Relaxed point defects in CuAlTe2 (Pna21)

Each is one defect in a periodic cell, named by the atoms that it adds and removes. Nearby atoms may have rearranged, and its site needn't be the most stable one. Unless it was free, the lattice is the bulk crystal's, which may come from another functional.

One interstitial H atom (Al12Cu12HTe24, charge -1), loosely relaxed in r2SCAN:
49
Lattice="-7.3412 0 7.0187 0 -8.5114 7.0187 7.3412 8.5114 7.0187" pbc="T T T"
Te 0.594 1.077 2.61
Al -0.588 -1.119 3.471
Te 3.056 1.112 6.016
Te -0.606 3.229 6.03
Te -0.59 -5.258 6.083
Te -0.573 -1.138 6.121
Te -4.272 1.04 6.071
Te 3.027 5.409 6.187
Cu -3.01 -1.048 6.993
Al 0.586 1.073 6.956
Al 4.265 3.25 6.989
Cu 0.672 -3.203 7.101
Te 4.161 -0.802 9.409
Te -3.061 -5.373 9.617
Te -6.755 -3.307 9.595
Te -3.045 -1.041 9.573
Te 0.577 1.028 9.586
Te -3.033 3.122 9.576
Te 4.283 3.195 9.637
Te 0.6 5.182 9.56
Te 4.259 7.535 9.635
Te 0.828 -3.284 9.665
Al -0.525 -1.211 10.44
Cu -4.412 -7.418 10.509
Cu -0.605 -5.287 10.461
Al -4.258 -3.202 10.464
Cu -4.313 1.052 10.458
Cu 2.953 1.181 10.547
Cu -0.619 3.085 10.488
Cu 6.729 3.057 10.518
Al 3.061 5.353 10.484
Al 3.665 -3.055 10.642
Te -4.274 -3.132 13.104
Te -0.594 -1.102 13.092
Te 3.047 1.042 13.114
Te -0.596 3.219 13.078
Te 3.061 5.38 13.132
Te -0.607 7.408 13.214
Cu -3.038 -0.993 13.879
Al -6.752 -7.428 14.005
Al -3.074 -5.301 13.975
Cu 0.591 -3.199 14.014
Al 4.26 3.202 13.992
Cu 0.634 5.295 14.036
Cu 4.31 -1.039 14.08
Al 0.565 1.06 14.089
Te 0.501 0.889 16.705
Al -0.959 -1.479 17.637
H -1.997 -2.832 18.178

One interstitial H atom (Al12Cu12HTe24, atomic moments summing to 0.7 μB), loosely relaxed in r2SCAN:
49
Lattice="-7.3412 0 7.0187 0 -8.5114 7.0187 7.3412 8.5114 7.0187" pbc="T T T"
Te 0.583 1.081 2.596
Al -0.627 -1.116 3.354
Te -0.828 -1.12 5.962
Te -4.282 1.024 6.078
Te 3.138 0.982 6.053
Te 3.084 5.327 6.136
Te -0.533 -5.155 6.153
Te -0.486 3.027 6.166
Cu -3.167 -1.098 7.033
Al 4.259 3.151 7.008
Al 0.744 0.641 7.132
Cu 0.942 -2.468 7.26
H 1.393 -0.965 7.708
Te -3.063 -5.393 9.645
Te -6.742 -3.285 9.576
Te -3.071 -1.042 9.599
Te 4.248 -1.034 9.599
Te -3.099 3.125 9.622
Te 0.573 5.246 9.593
Te 4.214 7.462 9.551
Te 0.569 -3.268 9.687
Te 0.552 1.121 9.727
Te 4.258 3.114 9.654
Cu -4.332 -7.48 10.521
Al -4.255 -3.216 10.487
Al 3.084 -3.214 10.518
Cu -4.337 1.023 10.502
Cu 2.987 1.027 10.545
Al 3.055 5.285 10.496
Cu -0.666 -5.399 10.618
Al -0.596 -1.079 10.574
Cu -0.703 3.207 10.552
Cu 6.673 3.188 10.604
Te -4.159 -3.169 13.12
Te 3.105 1.019 13.118
Te -0.606 3.206 13.121
Te 3.02 5.305 13.138
Te -0.587 7.414 13.139
Te -0.522 -1.162 13.201
Al -6.765 -7.395 13.992
Al -2.984 -5.369 13.992
Cu 0.652 -3.326 14.022
Cu -2.941 -1.064 14.041
Cu 4.322 -1.085 14.004
Al 0.622 1.06 14.038
Al 4.314 3.185 14.01
Cu 0.612 5.296 14.029
Te 0.577 1.111 16.684
Al -0.607 -1.091 17.515

One interstitial H atom (Al24Cu24HTe48, charge +1), loosely relaxed in r2SCAN:
97
Lattice="-7.3412 -8.5114 -7.0187 -7.3412 8.5114 -7.0187 14.6824 0 -7.0187" pbc="T T T"
Te 0.617 1.076 -18.419
Al 3.067 -3.195 -17.554
Al -0.603 -1.095 -17.543
Cu -4.333 1.037 -17.519
Cu 3.025 1.039 -17.516
Te -0.61 3.245 -14.951
Te -4.281 -3.155 -14.901
Te 3.048 -3.146 -14.907
Te -7.951 -1.112 -14.904
Te -0.616 -1.109 -14.901
Te -4.277 1.01 -14.948
Te 3.062 1.012 -14.945
Te 3.07 5.357 -14.891
Al 4.225 -5.322 -14.043
Cu 0.631 -3.193 -14.013
Cu -10.369 -1.075 -14.016
Cu -3.035 -1.069 -14.011
Cu 4.298 -1.069 -14.013
Al -6.755 1.064 -14.049
Al 0.588 1.058 -14.046
Al -3.103 3.184 -14.044
Al 4.26 3.168 -14.023
Cu 0.644 5.32 -14.015
H 8.355 -2.254 -12.84
Te 0.594 -7.406 -11.388
Te -3.078 -5.378 -11.393
Te 4.228 -5.369 -11.402
Te -6.739 -3.254 -11.446
Te 0.587 -3.244 -11.438
Te -10.412 -1.031 -11.44
Te -3.072 -1.027 -11.434
Te 4.246 -1.027 -11.44
Te -6.743 1.101 -11.4
Te 0.589 1.105 -11.405
Te 7.946 1.097 -11.399
Te -10.411 3.118 -11.399
Te -3.078 3.132 -11.4
Te 4.267 3.133 -11.384
Te 0.599 5.265 -11.441
Te 7.936 5.258 -11.439
Te 4.27 7.482 -11.436
Te 7.924 -3.265 -11.279
Al -7.931 -1.086 -10.57
Cu 6.596 -5.474 -10.474
Cu -7.998 -5.318 -10.509
Cu -0.663 -5.325 -10.507
Al -4.267 -3.194 -10.55
Al 3.046 -3.19 -10.515
Al 10.532 -3.196 -10.494
Al -0.598 -1.072 -10.529
Al 6.67 -0.987 -10.467
Cu -4.327 1.047 -10.508
Cu 2.998 1.057 -10.505
Cu 10.359 1.051 -10.501
Cu -7.99 3.182 -10.509
Cu -0.661 3.186 -10.512
Cu 6.686 3.177 -10.502
Al -4.265 5.314 -10.531
Al 3.072 5.316 -10.526
Al -0.599 7.434 -10.531
Te -4.271 -7.508 -7.935
Te -7.962 -5.284 -7.921
Te -0.606 -5.274 -7.931
Te -4.271 -3.165 -7.889
Te 3.059 -3.143 -7.879
Te -7.975 -1.09 -7.902
Te -0.609 -1.108 -7.884
Te 6.728 -1.099 -7.853
Te -4.282 1.011 -7.928
Te 3.053 1.011 -7.93
Te 10.403 1.01 -7.928
Te -7.958 3.24 -7.931
Te -0.613 3.236 -7.935
Te 6.726 3.237 -7.926
Te -4.283 5.353 -7.885
Te -7.951 7.41 -7.887
Al -6.733 -7.458 -7.023
Al -3.073 -5.348 -7.03
Cu -6.742 -3.205 -7.002
Cu 0.636 -3.193 -6.996
Cu -3.032 -1.069 -7.003
Cu 4.3 -1.059 -6.987
Cu 11.656 -1.062 -6.99
Al -6.752 1.084 -7.032
Al 0.58 1.072 -7.023
Al 7.931 1.088 -7.008
Al -3.081 3.183 -7.021
Al 4.249 3.178 -7.022
Cu -6.703 5.321 -6.997
Cu 0.638 5.314 -7.004
Te 0.6 -3.249 -4.421
Te -3.06 -1.017 -4.426
Te 4.267 -1.028 -4.414
Te 0.596 1.11 -4.374
Te -3.078 3.135 -4.371
Al -0.574 -1.075 -3.515
Cu 3.013 1.049 -3.491
